Relaxed point defects in Cd2TaN3 (Cmc21)

Each is one defect in a periodic cell, named by the atoms that it adds and removes. Nearby atoms may have rearranged, and its site needn't be the most stable one. Unless it was free, the lattice is the bulk crystal's, which may come from another functional.

Ta in place of one N atom (Cd24N35Ta13, charge +6), loosely relaxed in r2SCAN:
72
Lattice="-10.5161 0 0 -5.2581 9.232 0 0 0 -11.402" pbc="T T T"
Cd -1.922 0.933 -11.397
Cd -3.557 4.113 -11.399
Cd -12.291 7.219 -11.387
Ta -5.378 1.067 -11.291
Ta -8.071 3.401 -10.259
N -10.082 3.514 -9.485
N -5.245 6.889 -9.459
N -5.247 0.805 -9.351
N -1.444 1.122 -9.155
N -12.095 7.336 -9.153
N -8.946 7.291 -9.224
N -3.728 4.168 -9.15
N -6.967 4.198 -9.005
Ta -5.256 5.135 -8.59
Cd -14.06 8.199 -8.615
Ta -10.49 8.219 -8.572
Cd -7.011 8.184 -8.574
Ta -10.411 1.887 -8.478
Cd -3.458 2.048 -8.524
Cd -12.468 5.287 -8.482
Cd -7.25 1.451 -8.266
Cd -8.898 5.422 -8.189
N -10.564 2.249 -6.602
N -5.194 5.34 -6.648
N -10.482 8.391 -6.598
N -14.191 8.119 -6.389
N -3.711 1.933 -6.317
N -12.054 5.048 -6.338
N -6.812 8.095 -6.347
N -6.854 1.867 -6.122
N -8.942 5.04 -6.059
Cd -6.938 4.054 -5.903
Ta -5.243 7.162 -5.815
Ta -5.206 0.936 -5.712
Cd -1.826 0.965 -5.675
Cd -3.447 4.045 -5.71
Ta -10.571 4.052 -5.724
Cd -12.252 7.184 -5.676
Cd -8.889 0.944 -5.611
Cd -8.732 7.304 -5.593
N -5.221 6.997 -3.851
N -10.605 3.877 -3.752
N -5.16 0.787 -3.722
N -1.608 1.112 -3.457
N -6.735 4.184 -3.487
N -3.59 4.214 -3.486
Cd -7.017 1.977 -3.416
Cd -8.768 5.156 -3.445
N -12.015 7.316 -3.435
N -9.008 1.102 -3.312
N -8.923 7.293 -3.287
Ta -5.111 5.216 -3.021
Ta -10.617 2.089 -2.9
Cd -13.987 8.13 -2.915
Cd -3.502 2.093 -2.788
Cd -12.242 5.202 -2.793
Cd -6.945 8.213 -2.825
Ta -10.493 8.268 -2.794
Cd -7.002 4.167 -1.271
N -5.148 5.394 -1.039
N -10.698 2.262 -0.908
N -10.61 8.556 -0.804
Cd -8.87 0.942 -0.58
N -14.243 8.072 -0.615
N -6.852 8.056 -0.566
N -3.85 1.967 -0.522
N -12.093 5.074 -0.493
N -8.852 4.739 -0.173
N -7.075 2.19 -0.058
Ta -5.275 7.118 -0.055
Ta -10.664 3.971 0
Cd -8.8 7.127 -0.05

Ta in place of one N atom (Cd24N35Ta13, charge +8), loosely relaxed in r2SCAN:
72
Lattice="-10.5161 0 0 -5.2581 9.232 0 0 0 -11.402" pbc="T T T"
N -7.113 2.15 -11.374
Ta -10.666 3.875 -11.383
Cd -3.584 4.111 -11.399
Ta -5.372 1.047 -11.326
Ta -8.058 3.461 -10.264
N -9.912 3.156 -9.536
N -5.281 6.911 -9.463
N -5.08 0.784 -9.41
N -1.469 1.085 -9.165
N -8.987 7.222 -9.227
N -12.073 7.345 -9.211
N -3.737 4.192 -9.137
N -6.938 4.158 -8.908
Ta -5.252 5.175 -8.566
Cd -14.006 8.066 -8.621
Cd -7.07 8.127 -8.589
Ta -10.488 8.219 -8.58
Cd -3.321 2.106 -8.504
Cd -12.448 5.292 -8.504
Ta -10.389 1.602 -8.431
Cd -6.42 2.002 -8.195
Cd -8.861 5.44 -8.106
N -10.637 2.239 -6.665
N -5.187 5.397 -6.629
N -10.507 8.404 -6.604
N -14.257 8.259 -6.471
N -12.085 5.08 -6.358
N -6.893 8.069 -6.353
N -3.759 1.945 -6.327
N -6.854 1.928 -6.087
N -8.977 5.005 -6.031
Cd -6.93 4.144 -5.789
Ta -5.282 7.226 -5.834
Ta -5.221 0.927 -5.674
Cd -1.878 0.951 -5.685
Ta -10.624 4.043 -5.747
Cd -3.462 4.062 -5.694
Cd -12.287 7.215 -5.685
Cd -8.855 1.033 -5.618
Cd -8.801 7.291 -5.549
N -5.233 7.033 -3.878
N -10.668 3.873 -3.781
N -5.173 0.785 -3.696
N -1.634 1.086 -3.493
N -6.754 4.209 -3.459
N -3.613 4.244 -3.479
Cd -7.018 1.986 -3.386
Cd -8.828 5.126 -3.409
N -12.049 7.308 -3.448
N -9.013 1.124 -3.343
N -8.951 7.266 -3.268
Ta -5.126 5.254 -3.017
Ta -10.651 2.08 -2.946
Cd -14.005 8.153 -2.935
Cd -3.503 2.117 -2.822
Cd -12.261 5.201 -2.759
Cd -6.974 8.198 -2.835
Ta -10.517 8.252 -2.794
Cd -6.986 4.113 -1.271
N -10.746 2.231 -0.962
N -5.17 5.402 -1.029
N -10.616 8.531 -0.809
Cd -8.893 0.95 -0.623
N -3.881 1.983 -0.576
N -14.25 8.081 -0.617
N -6.881 8.053 -0.57
N -12.075 5.016 -0.413
N -8.862 4.734 -0.134
Cd -8.826 7.112 -0.067
Ta -5.298 7.131 -0.062
Cd -1.98 0.919 -0.048
Cd -12.307 7.186 -0.031

Ta in place of one N atom (Cd24N35Ta13, charge +3, atomic moments summing to 0.6 μB), loosely relaxed in r2SCAN:
72
Lattice="-10.5161 0 0 -5.2581 9.232 0 0 0 -11.402" pbc="T T T"
Cd -3.525 4.11 -11.387
Ta -5.378 1.052 -11.281
Cd -12.329 7.24 -11.343
Cd -9.11 0.792 -11.199
Ta -8.116 3.378 -10.283
N -10.144 3.655 -9.577
N -5.276 6.877 -9.482
N -5.189 0.816 -9.348
N -1.466 1.217 -9.202
N -3.745 4.187 -9.15
N -8.961 7.303 -9.202
N -12.141 7.412 -9.108
N -6.971 4.225 -9.042
Ta -10.318 1.88 -8.611
Ta -5.287 5.143 -8.594
Ta -10.504 8.244 -8.552
Cd -6.983 8.249 -8.613
Cd -14.122 8.468 -8.596
Cd -3.418 2.082 -8.513
Cd -12.464 5.329 -8.53
Cd -7.186 1.666 -8.244
Cd -8.958 5.373 -8.249
N -10.484 2.265 -6.683
N -5.226 5.315 -6.631
N -10.453 8.389 -6.569
N -12.024 5.006 -6.38
N -6.779 8.108 -6.37
N -3.671 1.931 -6.295
N -14.151 7.984 -6.342
N -8.94 5.051 -6.093
N -6.794 1.877 -6.048
Cd -6.969 4.069 -5.857
Cd -8.879 0.883 -5.762
Ta -5.234 7.131 -5.796
Ta -5.164 0.93 -5.68
Cd -1.731 0.993 -5.732
Ta -10.533 4.02 -5.749
Cd -3.435 4.066 -5.741
Cd -12.218 7.138 -5.669
Cd -8.682 7.265 -5.597
N -10.6 3.85 -3.764
N -5.23 7.001 -3.82
N -5.147 0.781 -3.687
N -9.028 1.089 -3.482
N -1.607 1.101 -3.489
N -6.748 4.18 -3.474
N -3.595 4.228 -3.513
Cd -7.055 1.947 -3.443
N -12.026 7.327 -3.425
N -8.931 7.276 -3.302
Cd -8.815 5.122 -3.226
Ta -5.125 5.217 -3.023
Ta -10.586 2.051 -2.914
Cd -13.986 8.216 -2.858
Cd -3.476 2.107 -2.806
Cd -12.24 5.2 -2.792
Cd -6.959 8.215 -2.822
Ta -10.495 8.257 -2.778
Cd -6.892 3.99 -1.239
N -5.139 5.372 -1.049
N -10.708 2.229 -0.943
N -10.607 8.528 -0.795
N -3.877 1.981 -0.561
N -6.887 8.038 -0.567
N -14.282 8.056 -0.643
N -12.118 5.122 -0.521
N -8.874 4.716 -0.424
Ta -10.656 3.98 -0.078
Ta -5.303 7.087 -0.06
Cd -1.933 0.946 -0.011
N -7.074 2.119 -0.024
Cd -8.804 7.034 -0.031

Ta in place of one N atom (Cd24N35Ta13, charge +5, atomic moments summing to 0.6 μB), loosely relaxed in r2SCAN:
72
Lattice="-10.5161 0 0 -5.2581 9.232 0 0 0 -11.402" pbc="T T T"
Cd -1.927 0.941 -11.395
Cd -3.549 4.115 -11.392
Ta -5.379 1.066 -11.287
Cd -12.31 7.234 -11.348
Ta -8.076 3.415 -10.241
N -10.08 3.529 -9.527
N -5.241 6.897 -9.458
N -5.224 0.812 -9.352
N -1.462 1.161 -9.174
N -8.96 7.296 -9.22
N -3.74 4.176 -9.147
N -12.133 7.386 -9.114
N -6.973 4.234 -8.988
Ta -5.26 5.152 -8.581
Ta -10.5 8.232 -8.563
Cd -7.004 8.207 -8.588
Cd -14.108 8.348 -8.605
Ta -10.38 1.849 -8.507
Cd -3.443 2.065 -8.518
Cd -12.479 5.318 -8.509
Cd -7.238 1.509 -8.286
Cd -8.927 5.42 -8.195
N -10.531 2.235 -6.627
N -5.194 5.325 -6.631
N -10.464 8.384 -6.585
N -12.037 5.019 -6.368
N -6.792 8.097 -6.357
N -3.703 1.932 -6.308
N -14.166 8.05 -6.34
N -6.846 1.854 -6.114
N -8.935 5.039 -6.061
Cd -6.942 4.044 -5.908
Ta -5.236 7.143 -5.796
Ta -5.197 0.929 -5.706
Cd -1.801 0.968 -5.699
Ta -10.556 4.032 -5.742
Cd -3.434 4.049 -5.712
Cd -12.229 7.15 -5.676
Cd -8.886 0.901 -5.646
Cd -8.705 7.297 -5.593
N -10.608 3.864 -3.766
N -5.235 6.988 -3.826
N -5.162 0.78 -3.715
N -1.614 1.104 -3.471
N -6.737 4.175 -3.485
N -3.582 4.22 -3.486
Cd -7.031 1.967 -3.435
Cd -8.777 5.144 -3.414
N -12.011 7.305 -3.43
N -9.014 1.087 -3.33
N -8.925 7.286 -3.286
Ta -5.115 5.207 -3.013
Ta -10.617 2.078 -2.912
Cd -13.985 8.121 -2.913
Cd -3.501 2.094 -2.795
Cd -12.23 5.193 -2.767
Cd -6.951 8.212 -2.812
Ta -10.495 8.261 -2.787
Cd -6.987 4.129 -1.262
N -5.151 5.391 -1.035
N -10.711 2.254 -0.927
N -10.618 8.553 -0.801
N -14.256 8.076 -0.62
N -6.865 8.053 -0.555
Cd -8.881 0.948 -0.546
N -3.861 1.974 -0.536
N -12.103 5.099 -0.475
N -8.868 4.738 -0.251
N -7.077 2.184 -0.043
Ta -10.659 3.973 -0.014
Cd -8.806 7.092 -0.047
Ta -5.282 7.117 -0.049

Ta in place of one Cd atom (Cd23N36Ta13, charge +3), loosely relaxed in r2SCAN:
72
Lattice="-10.5161 0 0 -5.2581 9.232 0 0 0 -11.402" pbc="T T T"
N -5.247 0.807 -9.504
N -8.951 1.143 -9.527
N -10.521 3.898 -9.48
N -5.279 6.999 -9.512
N -1.559 1.194 -9.208
N -6.815 4.204 -9.206
N -3.706 4.238 -9.172
N -12.077 7.306 -9.215
N -8.95 7.302 -9.175
Ta -10.509 2.107 -8.683
Cd -6.958 2.093 -8.561
Ta -5.268 5.188 -8.632
Cd -14.005 8.196 -8.571
Ta -10.512 8.245 -8.616
Cd -3.513 2.111 -8.538
Cd -12.293 5.174 -8.54
Cd -8.736 5.174 -8.544
Cd -7.031 8.261 -8.54
N -10.474 2.254 -6.719
N -5.265 5.368 -6.654
N -10.519 8.43 -6.638
N -14.213 8.108 -6.355
N -6.823 1.947 -6.337
N -3.7 1.937 -6.308
N -12.055 5.004 -6.308
N -8.954 5.021 -6.31
N -6.81 8.118 -6.309
Ta -5.263 0.982 -5.763
Ta -10.498 4.039 -5.779
Ta -5.257 7.151 -5.771
Cd -8.76 1.005 -5.745
Cd -1.745 1.025 -5.714
Cd -7.002 4.101 -5.715
Cd -3.509 4.096 -5.726
Cd -12.262 7.153 -5.728
Cd -8.76 7.171 -5.724
N -5.28 0.804 -3.768
N -10.488 3.839 -3.784
N -5.245 6.97 -3.775
N -8.963 1.109 -3.456
N -3.708 4.22 -3.464
N -12.06 7.27 -3.455
N -8.958 7.3 -3.462
N -1.536 1.146 -3.427
N -6.813 4.22 -3.43
Cd -7.008 2.081 -2.983
Cd -13.994 8.191 -2.967
Ta -10.487 2.08 -2.895
Cd -3.508 2.079 -2.919
Cd -12.255 5.115 -2.924
Cd -8.767 5.162 -2.899
Ta -5.246 5.185 -2.899
Ta -10.51 8.245 -2.903
Cd -7.011 8.219 -2.9
N -5.217 5.44 -0.902
N -10.514 8.444 -0.903
N -10.304 2.168 -0.824
N -3.827 1.972 -0.655
N -12.065 4.975 -0.652
N -8.963 5.024 -0.618
N -6.806 8.118 -0.609
N -7.077 1.817 -0.542
N -14.198 8.392 -0.55
Ta -8.803 1.048 -0.068
Ta -5.326 0.972 -0.052
Ta -5.242 7.221 -0.056
Cd -1.921 0.989 -0.011
Ta -10.498 4.073 -0.048
Cd -3.503 4.097 -0.006
Cd -6.995 4.16 -0.034
Cd -12.219 7.122 -0.042
Cd -8.749 7.161 -0.009
